Relaxed structures from a DFT study of these cases:
- tetrakis(dimethylamido)molybdenum adsorbed on a full inhibitor layer of acetylacetone (enol) (bound by Hacac + OH* → C5H7O2* + H2O; 3.6 per nm²) on amorphous Al2O3 with 7.2 OH per nm²
- the reaction [C5H7O2]* + Mo(NMe2)4 → NMe2* + [C5H7O2]Mo(NMe2)3* (Mo(NMe2)4 = tetrakis(dimethylamido)molybdenum) at a full inhibitor layer of acetylacetone (enol) (bound by Hacac + OH* → C5H7O2* + H2O; 3.6 per nm²) on amorphous Al2O3 with 7.2 OH per nm²
- the reaction O-H* + Mo(NMe2)4 → O-Mo(NMe2)3* + HNMe2 (Mo(NMe2)4 = tetrakis(dimethylamido)molybdenum) at a full inhibitor layer of acetylacetone (enol) (bound by Hacac + OH* → C5H7O2* + H2O; 3.6 per nm²) on amorphous Al2O3 with 7.2 OH per nm²
- tetrakis(dimethylamido)molybdenum adsorbed on a full inhibitor layer of acetylacetone (enol) (bound by Hacac + OH* → C5H7O2* + H2O; 3.6 per nm²), less one molecule per cell, on amorphous Al2O3 with 7.2 OH per nm²
- the reaction O-H* + Mo(NMe2)4 → O-Mo(NMe2)3* + HNMe2 (Mo(NMe2)4 = tetrakis(dimethylamido)molybdenum) at a full inhibitor layer of acetylacetone (enol) (bound by Hacac + OH* → C5H7O2* + H2O; 3.6 per nm²), less one molecule per cell, on amorphous Al2O3 with 7.2 OH per nm²
- the reaction [C5H7O2]* + Mo(NMe2)4 → NMe2* + [C5H7O2]Mo(NMe2)3* (Mo(NMe2)4 = tetrakis(dimethylamido)molybdenum) at a full inhibitor layer of acetylacetone (enol) (bound by Hacac + OH* → C5H7O2* + H2O; 3.6 per nm²), less one molecule per cell, on amorphous Al2O3 with 7.2 OH per nm²

They can include metastable forms and reference structures, such as a clean host or a free molecule. Learned potentials proposed many of the starting structures, and made any amorphous part.

A slab (Al36C15H32O64), relaxed in r2SCAN+rVV10 with the first 52 atoms held:
147
Lattice="10.3634 0 0 -0.0736 10.699 0 0 0 30" pbc="T T F"
H 0.559 4.656 6
H 9.607 0.713 6.199
H 5.632 10.403 6.731
O 0.467 5.129 6.829
O 9.748 10.666 6.761
H 9.216 6.821 7.071
O 5.081 10.394 7.52
H 5.85 3.325 7.611
H 1.074 0.032 7.696
O 8.667 6.339 7.703
O 9.895 2.857 7.856
O 7.309 9.059 7.923
O 7.394 1.112 8.008
O 5.21 2.731 8.013
O 2.407 3.369 8.13
Al 9.449 4.684 8.081
Al 1.776 5.05 8.104
O 2.843 6.349 8.106
Al 8.641 10.293 8.097
O 1.708 0.529 8.281
Al 1.059 2.227 8.485
Al 5.694 1.061 8.626
O 7.882 4.029 8.639
O 9.609 8.793 8.656
Al 8.473 2.212 8.85
Al 5.698 9.097 8.78
Al 8.071 7.672 8.858
O 3.776 9.044 9.201
Al 3.864 3.176 9.336
O 0.419 4.942 9.326
O 9.387 0.712 9.424
Al 3.141 7.388 9.432
O 4.031 1.361 9.509
O 6.329 7.542 9.528
Al 2.936 10.63 9.5
O 5.972 10.427 9.972
Al 6.879 4.149 10.114
O 0.801 2.328 10.245
O 5.134 4.168 10.174
Al 10.305 8.272 10.16
O 1.593 7.613 10.329
O 9.011 7.104 10.36
O 7.605 2.534 10.503
O 2.728 4.054 10.619
Al 0.226 0.58 10.739
O 4.096 6.629 10.674
Al 0.954 4.024 10.781
O 1.936 10.629 10.955
O 7.274 5.504 11.122
Al 5.875 6.843 11.183
O 9.971 9.604 11.252
Al 4.009 4.947 11.604
Al 5.9 10.114 11.639
Al 8.885 5.951 11.722
O 10.024 4.573 11.917
Al 8.028 1.829 12.084
Al 2.002 7.263 12.069
O 9.713 1.263 12.224
O 6.43 8.445 12.194
O 4.392 10.482 12.499
O 6.833 0.623 12.558
O 2.496 5.649 12.552
O 5.229 5.988 12.619
O 0.266 7.397 12.614
O 4.557 3.532 12.721
Al 2.547 10.395 12.686
Al 10.097 9.102 12.894
O 2.716 8.539 13.068
O 7.736 3.163 13.19
O 2.355 1.366 13.381
O 8.615 5.92 13.593
O 0.836 10.224 13.579
Al 6.059 3.289 13.742
Al 0.32 1.194 13.767
Al 3.531 2.566 13.804
Al 9.581 4.309 13.779
Al 7.127 8.449 13.878
Al 5.394 0.212 14.006
O 0.359 2.953 14.031
O 8.882 8.523 14.017
Al 2.306 5.318 14.279
Al 5.171 6.113 14.323
Al 10.014 6.988 14.389
O 5.091 1.88 14.47
H 1.204 3.24 14.486
O 0.59 5.484 14.499
O 6.716 9.972 14.692
O 2.733 3.742 14.798
O 6.536 7.116 14.84
O 6.048 4.655 14.85
O 3.517 6.554 14.873
Al 2.894 8.312 14.933
O 4.015 9.882 14.942
O 9.357 1.019 15.072
O 1.001 8.066 15.141
Al 7.573 5.565 15.332
O 8.741 4.141 15.444
H 0.632 8.82 15.621
Al 7.948 0.056 15.808
H 4.171 9.88 15.901
O 7.363 1.768 16.063
Al 9.058 2.545 16.109
O 9.118 6.636 16.085
O 0.517 2.507 16.608
H 6.665 1.972 16.687
O 3.081 8.492 16.741
O 9.126 9.831 16.827
H 3.033 2.816 16.938
H 0.997 5.177 16.86
H 1.286 6.905 16.983
O 6.822 5.691 17.075
H 3.329 7.661 17.148
H 2.748 1.104 17.198
C 9.615 6.241 17.236
O 6.571 10.322 17.21
C 0.718 6.082 17.411
C 2.589 2.098 17.632
C 1.119 2.346 17.714
H 0.814 8.839 17.923
O 8.684 2.675 17.978
C 9.121 9.479 18.063
C 7.407 5.774 18.188
C 8.794 5.936 18.305
C 6.721 9.804 18.355
H 0.962 5.948 18.463
H 3.07 2.137 18.609
H 4.703 9.186 18.573
C 0.099 9.199 18.663
C 7.973 9.408 18.846
C 0.448 2.376 18.945
C 9.43 2.542 19.005
H 0.492 10.151 19.039
C 5.479 9.661 19.181
H 9.259 5.769 19.267
H 5.98 4.73 19.37
C 6.539 5.668 19.403
H 5.805 6.477 19.37
H 5.106 10.656 19.436
H 0.033 8.506 19.502
H 1.009 2.25 19.86
H 8.054 9.03 19.856
H 5.65 9.1 20.099
C 8.719 2.539 20.324
H 7.105 5.735 20.33
H 8.104 1.637 20.385
H 8.042 3.393 20.374
H 9.406 2.559 21.168

A slab (Al36C23H56MoN4O64), relaxed in r2SCAN+rVV10 with the first 52 atoms held:
184
Lattice="10.3634 0 0 -0.0736 10.699 0 0 0 32.5" pbc="T T F"
H 0.559 4.656 6
H 9.607 0.713 6.199
H 5.632 10.403 6.731
O 0.467 5.129 6.829
O 9.748 10.666 6.761
H 9.216 6.821 7.071
O 5.081 10.394 7.52
H 5.85 3.325 7.611
H 1.074 0.032 7.696
O 8.667 6.339 7.703
O 9.895 2.857 7.856
O 7.309 9.059 7.923
O 7.394 1.112 8.008
O 5.21 2.731 8.013
O 2.407 3.369 8.13
Al 9.449 4.684 8.081
Al 1.776 5.05 8.104
O 2.843 6.349 8.106
Al 8.641 10.293 8.097
O 1.708 0.529 8.281
Al 1.059 2.227 8.485
Al 5.694 1.061 8.626
O 7.882 4.029 8.639
O 9.609 8.793 8.656
Al 8.473 2.212 8.85
Al 5.698 9.097 8.78
Al 8.071 7.672 8.858
O 3.776 9.044 9.201
Al 3.864 3.176 9.336
O 0.419 4.942 9.326
O 9.387 0.712 9.424
Al 3.141 7.388 9.432
O 4.031 1.361 9.509
O 6.329 7.542 9.528
Al 2.936 10.63 9.5
O 5.972 10.427 9.972
Al 6.879 4.149 10.114
O 0.801 2.328 10.245
O 5.134 4.168 10.174
Al 10.305 8.272 10.16
O 1.593 7.613 10.329
O 9.011 7.104 10.36
O 7.605 2.534 10.503
O 2.728 4.054 10.619
Al 0.226 0.58 10.739
O 4.096 6.629 10.674
Al 0.954 4.024 10.781
O 1.936 10.629 10.955
O 7.274 5.504 11.122
Al 5.875 6.843 11.183
O 9.971 9.604 11.252
Al 4.009 4.947 11.604
Al 5.936 10.115 11.65
Al 8.886 5.951 11.716
O 10.016 4.561 11.902
Al 8.057 1.824 12.064
Al 1.99 7.276 12.077
O 9.742 1.263 12.24
O 6.423 8.418 12.195
O 6.91 0.599 12.544
O 4.406 10.476 12.493
O 2.506 5.669 12.557
O 5.226 5.985 12.637
O 0.237 7.397 12.612
O 4.562 3.522 12.689
Al 2.557 10.372 12.682
Al 10.086 9.102 12.901
O 2.71 8.533 13.085
O 7.75 3.169 13.162
O 2.37 1.365 13.389
O 0.864 10.206 13.549
O 8.598 5.914 13.571
Al 6.065 3.302 13.687
Al 0.407 1.179 13.753
Al 3.537 2.587 13.795
Al 9.551 4.283 13.751
Al 7.088 8.388 13.887
Al 5.291 0.18 14.048
O 0.351 2.934 14.018
O 8.842 8.572 14.035
Al 2.292 5.359 14.279
Al 5.156 6.101 14.346
O 5.109 1.888 14.442
Al 9.966 6.953 14.377
H 1.16 3.253 14.494
O 0.567 5.456 14.455
O 6.605 9.923 14.656
O 2.768 3.79 14.772
O 6.026 4.621 14.863
O 3.502 6.613 14.931
O 6.544 7.06 14.897
Al 2.797 8.387 15.004
O 3.899 9.919 14.951
O 9.506 0.891 15.144
O 0.942 8.033 15.092
O 8.741 4.065 15.413
Al 7.573 5.477 15.423
Al 7.982 0.032 15.538
H 0.655 8.625 15.798
O 7.422 1.686 15.936
H 3.949 10.132 15.901
H 6.519 1.977 16.085
Al 9.111 2.49 16.114
O 9.117 6.576 16.064
O 0.563 2.591 16.563
H 1.261 5.413 16.615
H 3.048 3.21 16.822
O 2.695 8.762 16.81
H 3.632 6.973 17.007
O 7.932 9.7 16.974
O 5.249 0.403 17.058
H 1.318 7.098 17.094
H 5.963 7.232 17.075
H 1.193 0.061 17.217
O 6.967 5.314 17.2
C 9.732 6.143 17.166
H 2.917 1.548 17.341
C 0.837 6.139 17.314
H 10.288 9.476 17.344
H 4.672 4.961 17.516
C 2.652 2.575 17.619
H 5.102 8.688 17.553
C 1.181 2.71 17.667
H 5.065 2.798 17.759
C 5.307 7.654 17.829
N 4.03 6.931 17.944
C 0.432 10.264 17.905
C 5.881 0.838 18.028
O 8.77 2.496 17.964
H 10.091 0.27 18.204
C 9.022 5.679 18.247
C 7.6 9.805 18.238
H 3.082 5.127 18.3
C 7.665 5.4 18.27
C 4.098 5.51 18.265
H 1.09 5.832 18.324
C 5.726 2.274 18.44
H 6.716 2.722 18.394
H 3.102 2.806 18.58
C 6.819 0.031 18.763
H 5.807 7.661 18.791
H 7.885 7.81 18.803
Mo 2.638 8.537 18.782
C 0.528 2.875 18.893
C 9.524 2.67 18.984
H 9.315 8.764 18.995
C 8.236 8.792 19.122
N 1.14 9.732 19.074
H 4.547 5.344 19.237
H 9.574 5.516 19.157
H 3.226 0.726 19.526
H 5.356 2.371 19.463
H 6.329 4.397 19.646
C 7.031 5.226 19.617
H 6.859 0.179 19.836
H 1.115 2.984 19.795
H 6.473 6.129 19.881
N 3.915 9.498 19.927
H -0.013 7.566 20.019
N 2.065 7.254 20.218
H 7.98 8.935 20.172
C 3.786 0.193 20.29
C 8.893 2.511 20.335
H 7.84 2.775 20.317
C 0.678 10.284 20.336
H 0.935 0.664 20.389
H 4.748 0.696 20.437
H 7.799 5.091 20.377
H 9.965 10.13 20.478
H 8.962 1.456 20.615
H 0.437 5.955 20.604
C 0.695 7.027 20.638
H 5.17 7.947 20.609
H 3.941 6.499 20.82
H 2.627 5.316 20.854
C 4.786 8.912 20.926
C 2.885 6.375 21.027
H 9.421 3.092 21.092
H 5.649 9.562 21.124
H 3.247 0.279 21.246
H 1.206 9.799 21.157
H 0.555 7.336 21.687
H 4.259 8.771 21.883
H 2.72 6.563 22.1

A slab (Al36C23H56MoN4O64, net moment 2 μB), relaxed in r2SCAN+rVV10 with the first 52 atoms held:
184
Lattice="10.3634 0 0 -0.0736 10.699 0 0 0 32.5" pbc="T T F"
H 0.559 4.656 6
H 9.607 0.713 6.199
H 5.632 10.403 6.731
O 0.467 5.129 6.829
O 9.748 10.666 6.761
H 9.216 6.821 7.071
O 5.081 10.394 7.52
H 5.85 3.325 7.611
H 1.074 0.032 7.696
O 8.667 6.339 7.703
O 9.895 2.857 7.856
O 7.309 9.059 7.923
O 7.394 1.112 8.008
O 5.21 2.731 8.013
O 2.407 3.369 8.13
Al 9.449 4.684 8.081
Al 1.776 5.05 8.104
O 2.843 6.349 8.106
Al 8.641 10.293 8.097
O 1.708 0.529 8.281
Al 1.059 2.227 8.485
Al 5.694 1.061 8.626
O 7.882 4.029 8.639
O 9.609 8.793 8.656
Al 8.473 2.212 8.85
Al 5.698 9.097 8.78
Al 8.071 7.672 8.858
O 3.776 9.044 9.201
Al 3.864 3.176 9.336
O 0.419 4.942 9.326
O 9.387 0.712 9.424
Al 3.141 7.388 9.432
O 4.031 1.361 9.509
O 6.329 7.542 9.528
Al 2.936 10.63 9.5
O 5.972 10.427 9.972
Al 6.879 4.149 10.114
O 0.801 2.328 10.245
O 5.134 4.168 10.174
Al 10.305 8.272 10.16
O 1.593 7.613 10.329
O 9.011 7.104 10.36
O 7.605 2.534 10.503
O 2.728 4.054 10.619
Al 0.226 0.58 10.739
O 4.096 6.629 10.674
Al 0.954 4.024 10.781
O 1.936 10.629 10.955
O 7.274 5.504 11.122
Al 5.875 6.843 11.183
O 9.971 9.604 11.252
Al 4.009 4.947 11.604
Al 8.885 5.948 11.711
Al 5.933 10.123 11.657
O 10.009 4.555 11.896
Al 8.06 1.825 12.063
Al 1.992 7.274 12.073
O 9.746 1.27 12.237
O 6.414 8.419 12.194
O 6.928 0.593 12.541
O 4.404 10.47 12.518
O 2.509 5.667 12.554
O 5.229 5.983 12.637
O 0.236 7.397 12.597
O 4.566 3.526 12.706
Al 2.547 10.375 12.68
Al 10.083 9.104 12.901
O 2.704 8.535 13.085
O 7.751 3.167 13.169
O 2.369 1.363 13.39
O 0.858 10.21 13.547
O 8.592 5.906 13.57
Al 6.067 3.284 13.713
Al 9.549 4.271 13.742
Al 0.396 1.18 13.756
Al 3.532 2.585 13.802
Al 7.084 8.392 13.879
O 0.354 2.931 14.022
O 8.835 8.562 14.02
Al 5.259 0.162 14.087
Al 2.293 5.353 14.276
Al 5.158 6.095 14.343
Al 9.971 6.945 14.343
O 0.565 5.446 14.416
O 5.093 1.876 14.452
H 1.165 3.251 14.496
O 6.593 9.917 14.664
O 2.761 3.784 14.785
O 6.033 4.62 14.881
O 3.505 6.607 14.919
O 6.553 7.054 14.89
Al 2.773 8.369 14.997
O 3.881 9.897 14.999
O 9.479 0.911 15.131
O 0.927 8.028 15.058
O 8.744 4.074 15.415
Al 7.585 5.485 15.403
Al 7.966 0.046 15.538
O 7.396 1.7 15.927
H 0.682 8.519 15.855
H 3.927 10.106 15.95
Al 9.083 2.497 16.125
O 9.169 6.567 16.052
H 6.507 1.94 16.202
O 0.525 2.601 16.594
H 1.143 5.07 16.575
H 1.479 6.791 16.787
O 2.615 8.657 16.81
H 3.024 3.12 16.877
H 3.695 7.112 17.025
H 6.058 7.357 17.001
O 7.95 9.726 16.977
H 1.309 0.169 17.079
O 5.29 0.425 17.11
H 4.768 5.044 17.148
C 9.805 6.121 17.119
O 7.055 5.372 17.226
C 0.91 5.952 17.177
H 0.051 9.585 17.201
H 2.838 1.517 17.565
H 5.158 8.743 17.595
C 2.588 2.573 17.716
C 1.117 2.728 17.712
C 5.416 7.706 17.801
C 0.547 10.378 17.774
N 4.163 6.941 17.913
H 10.191 0.385 18.034
O 8.69 2.548 17.971
H 3.231 5.099 18.026
C 4.246 5.484 17.999
C 5.887 0.803 18.13
H 4.908 2.706 18.055
C 9.12 5.738 18.248
H 1.197 5.769 18.207
C 7.757 5.468 18.28
C 7.673 9.825 18.251
H 6.615 2.717 18.511
C 5.665 2.199 18.641
H 3.004 2.89 18.669
H 5.955 7.689 18.742
C 6.863 0.006 18.814
H 8.086 7.861 18.848
Mo 2.616 8.432 18.781
C 0.442 2.912 18.918
H 4.751 5.159 18.904
H 9.483 8.888 18.927
C 9.438 2.712 18.999
N 1.192 9.863 18.964
H 9.697 5.584 19.146
C 8.41 8.867 19.115
C 7.128 5.293 19.63
H 5.406 2.222 19.702
H 6.454 4.441 19.662
H 3.395 0.623 19.831
H 1.013 3.013 19.829
H 6.942 0.143 19.886
H 6.54 6.182 19.867
N 3.892 9.311 19.997
N 1.748 7.187 20.096
H 3.381 5.852 20.167
H 8.207 9.03 20.173
C 0.803 10.507 20.191
H 1.197 0.856 20.256
H 7.756 2.772 20.347
H 10.072 10.507 20.329
C 8.818 2.552 20.354
H 1.801 5.083 20.371
H 7.893 5.192 20.396
H 4.738 7.459 20.519
H -0.016 8.239 20.544
C 3.827 10.655 20.525
C 2.394 5.988 20.593
H 4.913 0.339 20.704
H 8.937 1.507 20.653
C 4.742 8.499 20.842
H 5.783 8.859 20.835
H 10.284 6.514 20.923
C 0.569 7.407 20.907
H 1.237 9.985 21.043
H 9.331 3.166 21.095
H 3.304 10.694 21.494
H 2.503 6.03 21.688
H 4.39 8.521 21.885
H 0.841 7.601 21.958

A slab (Al36C21H49MoN3O64), relaxed in r2SCAN+rVV10 with the first 52 atoms held:
174
Lattice="10.3634 0 0 -0.0736 10.699 0 0 0 32.5" pbc="T T F"
H 0.559 4.656 6
H 9.607 0.713 6.199
H 5.632 10.403 6.731
O 0.467 5.129 6.829
O 9.748 10.666 6.761
H 9.216 6.821 7.071
O 5.081 10.394 7.52
H 5.85 3.325 7.611
H 1.074 0.032 7.696
O 8.667 6.339 7.703
O 9.895 2.857 7.856
O 7.309 9.059 7.923
O 7.394 1.112 8.008
O 5.21 2.731 8.013
O 2.407 3.369 8.13
Al 9.449 4.684 8.081
Al 1.776 5.05 8.104
O 2.843 6.349 8.106
Al 8.641 10.293 8.097
O 1.708 0.529 8.281
Al 1.059 2.227 8.485
Al 5.694 1.061 8.626
O 7.882 4.029 8.639
O 9.609 8.793 8.656
Al 8.473 2.212 8.85
Al 5.698 9.097 8.78
Al 8.071 7.672 8.858
O 3.776 9.044 9.201
Al 3.864 3.176 9.336
O 0.419 4.942 9.326
O 9.387 0.712 9.424
Al 3.141 7.388 9.432
O 4.031 1.361 9.509
O 6.329 7.542 9.528
Al 2.936 10.63 9.5
O 5.972 10.427 9.972
Al 6.879 4.149 10.114
O 0.801 2.328 10.245
O 5.134 4.168 10.174
Al 10.305 8.272 10.16
O 1.593 7.613 10.329
O 9.011 7.104 10.36
O 7.605 2.534 10.503
O 2.728 4.054 10.619
Al 0.226 0.58 10.739
O 4.096 6.629 10.674
Al 0.954 4.024 10.781
O 1.936 10.629 10.955
O 7.274 5.504 11.122
Al 5.875 6.843 11.183
O 9.971 9.604 11.252
Al 4.009 4.947 11.604
Al 8.88 5.951 11.725
Al 5.956 10.134 11.675
O 10.029 4.576 11.92
Al 8.111 1.817 12.044
Al 1.981 7.282 12.098
O 9.803 1.266 12.248
O 6.416 8.413 12.186
O 7.086 0.511 12.484
O 2.472 5.654 12.537
O 5.212 5.956 12.613
O 4.429 10.458 12.593
O 4.554 3.475 12.667
O 0.229 7.43 12.654
Al 2.55 10.307 12.691
Al 9.999 9.115 12.875
O 2.729 8.511 13.122
O 7.762 3.138 13.152
O 2.361 1.28 13.431
O 8.613 5.934 13.584
O 0.805 10.149 13.611
Al 6.07 3.24 13.651
Al 0.416 1.177 13.781
Al 3.534 2.533 13.766
Al 9.581 4.306 13.776
Al 7.06 8.418 13.877
O 0.364 2.941 14.037
O 8.82 8.604 14.069
Al 5.16 0.091 14.226
Al 2.284 5.302 14.251
Al 5.149 6.052 14.32
O 5.093 1.837 14.434
Al 9.999 7.004 14.441
H 1.205 3.241 14.496
O 0.579 5.494 14.516
O 2.724 3.719 14.719
O 6.578 9.943 14.684
O 6.044 4.585 14.78
O 6.493 7.074 14.818
O 3.504 6.485 14.902
H 0.834 9.032 14.892
O 9.54 0.93 15.181
O 1.01 8.113 15.211
Al 2.882 8.176 15.177
O 3.85 9.782 15.151
Al 7.551 5.524 15.303
O 8.731 4.113 15.412
Al 7.996 0.07 15.52
O 7.438 1.725 15.909
O 9.011 6.634 16.045
H 6.539 2.031 16.056
Al 9.117 2.547 16.13
H 4.064 9.934 16.093
O 0.559 2.75 16.625
H 1.042 5.714 16.663
O 5.203 0.51 17.025
H 2.894 3.993 17.048
O 6.72 5.579 16.98
O 3.104 8.198 17.016
O 7.992 9.786 16.989
C 9.475 6.275 17.234
H 0.569 9.823 17.238
H 3.051 2.285 17.309
H 0.959 7.312 17.334
C 0.567 6.299 17.452
H 5.103 2.945 17.621
C 1.12 3.037 17.73
C 2.597 3.189 17.725
H 1.497 0.58 17.775
C 5.866 0.97 17.969
O 8.712 2.637 17.953
C 7.252 5.75 18.114
C 0.735 10.488 18.087
C 7.635 9.963 18.235
H 10.215 0.268 18.324
C 8.635 5.918 18.265
C 5.672 2.41 18.378
H 0.835 5.893 18.416
H 6.651 2.87 18.485
C 6.831 0.202 18.702
H 2.981 3.372 18.727
Mo 2.694 8.541 18.813
C 0.416 3.165 18.931
C 9.416 2.929 18.983
H 9.326 8.853 18.964
H 5.651 6.673 19.078
H 7.768 8.069 19.115
H 9.072 5.819 19.248
C 8.278 9.029 19.204
N 1.252 9.752 19.244
H 3.466 0.697 19.347
H 5.151 2.483 19.335
H 5.665 4.934 19.278
C 6.311 5.812 19.264
H 6.89 0.41 19.764
H 0.955 3.398 19.838
N 4.024 9.46 19.936
H 0.152 7.503 20.05
N 2.223 7.095 20.095
C 3.945 0.186 20.184
H 7.828 3.617 20.236
H 6.809 5.938 20.226
H 8.167 9.37 20.232
C 8.7 2.964 20.297
H 4.914 0.659 20.366
H 8.331 1.961 20.525
H 0.549 5.821 20.463
H 4.113 6.261 20.467
C 0.816 10.309 20.514
H 1.118 0.681 20.577
C 0.866 6.873 20.573
H 10.096 10.204 20.64
H 2.768 5.141 20.662
C 3.09 6.185 20.813
H 5.098 7.876 20.813
C 4.829 8.908 21.007
H 3.346 0.363 21.088
H 9.352 3.298 21.103
H 5.762 9.478 21.119
H 1.314 9.792 21.335
H 0.805 7.1 21.649
H 3.071 6.366 21.9
H 4.306 8.952 21.977

A slab (Al36C23H56MoN4O64), relaxed in r2SCAN+rVV10 with the first 52 atoms held:
184
Lattice="10.3634 0 0 -0.0736 10.699 0 0 0 32.5" pbc="T T F"
H 0.559 4.656 6
H 9.607 0.713 6.199
H 5.632 10.403 6.731
O 0.467 5.129 6.829
O 9.748 10.666 6.761
H 9.216 6.821 7.071
O 5.081 10.394 7.52
H 5.85 3.325 7.611
H 1.074 0.032 7.696
O 8.667 6.339 7.703
O 9.895 2.857 7.856
O 7.309 9.059 7.923
O 7.394 1.112 8.008
O 5.21 2.731 8.013
O 2.407 3.369 8.13
Al 9.449 4.684 8.081
Al 1.776 5.05 8.104
O 2.843 6.349 8.106
Al 8.641 10.293 8.097
O 1.708 0.529 8.281
Al 1.059 2.227 8.485
Al 5.694 1.061 8.626
O 7.882 4.029 8.639
O 9.609 8.793 8.656
Al 8.473 2.212 8.85
Al 5.698 9.097 8.78
Al 8.071 7.672 8.858
O 3.776 9.044 9.201
Al 3.864 3.176 9.336
O 0.419 4.942 9.326
O 9.387 0.712 9.424
Al 3.141 7.388 9.432
O 4.031 1.361 9.509
O 6.329 7.542 9.528
Al 2.936 10.63 9.5
O 5.972 10.427 9.972
Al 6.879 4.149 10.114
O 0.801 2.328 10.245
O 5.134 4.168 10.174
Al 10.305 8.272 10.16
O 1.593 7.613 10.329
O 9.011 7.104 10.36
O 7.605 2.534 10.503
O 2.728 4.054 10.619
Al 0.226 0.58 10.739
O 4.096 6.629 10.674
Al 0.954 4.024 10.781
O 1.936 10.629 10.955
O 7.274 5.504 11.122
Al 5.875 6.843 11.183
O 9.971 9.604 11.252
Al 4.009 4.947 11.604
Al 5.91 10.154 11.645
Al 8.906 5.928 11.737
O 10.03 4.532 11.964
Al 8.068 1.84 12.092
Al 1.996 7.251 12.071
O 9.76 1.308 12.198
O 6.401 8.478 12.183
O 4.4 10.515 12.514
O 6.877 0.635 12.561
O 2.461 5.628 12.562
O 5.214 5.972 12.601
O 0.242 7.37 12.61
O 4.576 3.511 12.704
Al 2.56 10.374 12.669
Al 10.07 9.103 12.888
O 2.77 8.504 13.053
O 7.794 3.148 13.28
O 2.348 1.37 13.368
O 0.91 10.167 13.505
O 8.585 5.866 13.633
Al 0.331 1.142 13.748
Al 6.064 3.299 13.735
Al 3.531 2.568 13.785
Al 9.479 4.21 13.908
Al 7.082 8.517 13.861
O 8.834 8.49 13.963
Al 5.322 0.205 14.06
O 0.262 2.865 14.281
Al 2.234 5.294 14.289
Al 5.097 6.118 14.296
Al 9.977 6.969 14.378
O 5.11 1.896 14.493
H 1.155 3.201 14.579
O 0.526 5.458 14.607
O 9.435 0.557 14.831
O 2.705 3.721 14.768
O 6.015 4.679 14.818
O 6.44 7.173 14.752
O 6.651 10.013 14.763
O 3.457 6.52 14.872
Al 2.886 8.29 14.93
O 3.932 9.904 14.958
O 0.975 8.065 15.101
H 0.667 8.977 15.21
Al 7.481 5.686 15.289
Al 8.034 0.157 15.642
O 8.59 4.268 15.654
H 2.096 0.907 15.836
H 4.079 10.029 15.914
O 8.919 6.813 16.038
O 7.46 1.739 16.383
H 0.682 0.078 16.523
C 1.499 0.761 16.744
H 6.554 1.601 16.714
O 3.083 8.447 16.728
Al 8.572 3.081 16.899
O 6.546 5.92 16.931
O 8.283 9.925 17.142
O 5.462 0.153 17.235
C 0.951 2.066 17.222
H 0.85 6.56 17.155
H 2.75 7.668 17.176
O 10.03 2.182 17.273
H 2.858 2.922 17.346
C 9.169 6.96 17.304
H 0.505 8.252 17.412
H 2.183 0.323 17.473
C 1.819 3.062 17.62
C 0.203 7.245 17.703
H 3.359 5.151 17.783
C 6.834 6.592 17.955
H 6.097 4.213 18.115
H 5.008 7.592 18.108
C 8.169 6.9 18.269
C 1.527 4.208 18.374
C 8.021 9.957 18.402
C 5.518 10.384 18.384
H 6.099 2.497 18.523
H 3.584 9.59 18.643
N 7.995 3.454 18.735
C 2.708 5.103 18.659
C 6.512 3.477 18.797
C 5.668 7.024 18.778
H 0.315 7.101 18.773
O 0.401 4.475 18.908
H 2.402 6.107 18.942
H 9.969 10.611 18.901
H 8.017 1.349 18.958
C 6.77 10.052 18.986
H 5.106 6.151 19.11
C 4.27 10.225 19.216
H 3.867 0.504 19.328
H 8.409 7.272 19.252
H 9.695 8.926 19.288
C 9.231 9.91 19.296
C 8.378 2.233 19.479
H 3.299 4.684 19.485
H 9.457 2.146 19.577
H 5.944 7.647 19.624
H 6.174 3.684 19.813
H 6.755 9.936 20.065
H 1.086 2.497 20.155
H 4.455 9.795 20.2
H 8.986 10.177 20.323
Mo 9.279 4.654 20.358
H 7.906 2.211 20.464
H 6.657 6.127 20.807
H 1.343 7.537 20.766
H 1.583 5.787 20.92
N 9.934 6.393 21.005
C 1.141 2.781 21.203
C 0.983 6.624 21.266
H 8.134 7.454 21.337
H 2.124 3.249 21.377
H 5.636 4.854 21.483
N 0.05 3.66 21.586
N 7.73 4.498 21.567
C 6.588 5.393 21.601
C 9.136 7.346 21.75
H 9.609 8.334 21.733
H 1.114 1.865 21.81
H 6.57 2.861 22.231
H 1.162 6.753 22.342
C 7.475 3.419 22.514
H 8.308 2.722 22.552
H 6.534 5.922 22.564
H 9.035 7.047 22.805
C 0.106 3.912 23.016
H 1.073 4.359 23.286
H 9.68 4.597 23.32
H 7.296 3.817 23.523
H 0.014 2.983 23.598
